Relaxed crystal structures

NaHf2S4 (P2/m), relaxed in r2SCAN:
{"group": "P2/m", "cell": {"a": 6.245, "b": 3.63, "c": 7.165, "beta": 106.99}, "sites": [["Na", "1a", 0, 0, 0], ["Hf", "1f", 0, 0.5, 0.5], ["Hf", "1g", 0.5, 0, 0.5], ["S", "2m", 0.2396, 0, 0.7152], ["S", "2n", 0.2617, 0.5, 0.2819]]}

CaTi2S4 (P-1), relaxed in r2SCAN:
{"group": "P-1", "cell": {"a": 6.847, "b": 7.029, "c": 7.046, "alpha": 61.53, "beta": 74.98, "gamma": 75.3}, "sites": [["Ca", "1a", 0, 0, 0], ["Ca", "1g", 0, 0.5, 0.5], ["Ti", "2i", 0.4961, 0.2583, 0.7539], ["Ti", "2i", 0.4992, 0.2665, 0.2438], ["S", "2i", 0.2749, 0.619, 0.1159], ["S", "2i", 0.2845, 0.6231, 0.6161], ["S", "2i", 0.2858, 0.1174, 0.6185], ["S", "2i", 0.2901, 0.1198, 0.1203]]}

ScZr2S4 (P2/m), relaxed in r2SCAN:
{"group": "P2/m", "cell": {"a": 6.232, "b": 3.65, "c": 6.398, "beta": 108.39}, "sites": [["Sc", "1a", 0, 0, 0], ["Zr", "1f", 0, 0.5, 0.5], ["Zr", "1g", 0.5, 0, 0.5], ["S", "2m", 0.2498, 0, 0.7516], ["S", "2n", 0.2555, 0.5, 0.2401]]}

Sc2ZrS4 (Cmmm), relaxed in r2SCAN:
{"group": "Cmmm", "cell": {"a": 7.41, "b": 10.271, "c": 3.653}, "sites": [["Zr", "2a", 0, 0, 0], ["Sc", "4f", 0.25, 0.25, 0.5], ["S", "4h", 0.2481, 0, 0.5], ["S", "4i", 0, 0.2551, 0]]}

Sc2ZrS4 (P4/mmm), relaxed in r2SCAN:
{"group": "P4/mmm", "cell": {"a": 5.145, "c": 5.187}, "sites": [["Zr", "1c", 0.5, 0.5, 0], ["Sc", "2e", 0, 0.5, 0.5], ["S", "1d", 0.5, 0.5, 0.5], ["S", "1b", 0, 0, 0.5], ["S", "2f", 0, 0.5, 0]]}

Lu2ZrS4 (Cmmm), relaxed in r2SCAN:
{"group": "Cmmm", "cell": {"a": 7.664, "b": 10.521, "c": 3.721}, "sites": [["Zr", "2a", 0, 0, 0], ["Lu", "4f", 0.25, 0.25, 0.5], ["S", "4h", 0.2403, 0, 0.5], ["S", "4i", 0, 0.2528, 0]]}

Sc2ZrS4 (C2/m), relaxed in r2SCAN:
{"group": "I2/m", "cell": {"a": 6.378, "b": 3.667, "c": 12.586, "beta": 108.56}, "sites": [["Zr", "2a", 0, 0, 0], ["Sc", "4i", 0.5031, 0, 0.2475], ["S", "4i", 0.2474, 0, 0.3748], ["S", "4i", 0.2426, 0, 0.8727]]}

CaHf2S4 (P2/m), relaxed in PBEsol:
{"group": "P2/m", "cell": {"a": 6.126, "b": 3.612, "c": 6.877, "beta": 107.42}, "sites": [["Ca", "1a", 0, 0, 0], ["Hf", "1f", 0, 0.5, 0.5], ["Hf", "1g", 0.5, 0, 0.5], ["S", "2m", 0.2457, 0, 0.7281], ["S", "2n", 0.2627, 0.5, 0.2676]]}

MgZr2S4 (P2/m), relaxed in PBEsol:
{"group": "P2/m", "cell": {"a": 6.101, "b": 3.552, "c": 6.564, "beta": 107.32}, "sites": [["Mg", "1a", 0, 0, 0], ["Zr", "1f", 0, 0.5, 0.5], ["Zr", "1g", 0.5, 0, 0.5], ["S", "2m", 0.2462, 0, 0.7477], ["S", "2n", 0.2526, 0.5, 0.2436]]}

Lu2YS4 (Cmmm), relaxed in PBEsol:
{"group": "Cmmm", "cell": {"a": 7.536, "b": 10.544, "c": 3.816}, "sites": [["Y", "2a", 0, 0, 0], ["Lu", "4f", 0.25, 0.25, 0.5], ["S", "4h", 0.2518, 0, 0.5], ["S", "4i", 0, 0.2577, 0]]}

Lu2YS4 (C2/m), relaxed in PBEsol:
{"group": "I2/m", "cell": {"a": 6.574, "b": 3.796, "c": 13.176, "beta": 108.5}, "sites": [["Y", "2a", 0, 0, 0], ["Lu", "4i", 0.5031, 0, 0.2463], ["S", "4i", 0.2482, 0, 0.3721], ["S", "4i", 0.239, 0, 0.8687]]}

Lu2YS4 (Cmmm), relaxed in r2SCAN:
{"group": "Cmmm", "cell": {"a": 7.633, "b": 10.669, "c": 3.865}, "sites": [["Y", "2a", 0, 0, 0], ["Lu", "4f", 0.25, 0.25, 0.5], ["S", "4h", 0.2489, 0, 0.5], ["S", "4i", 0, 0.256, 0]]}
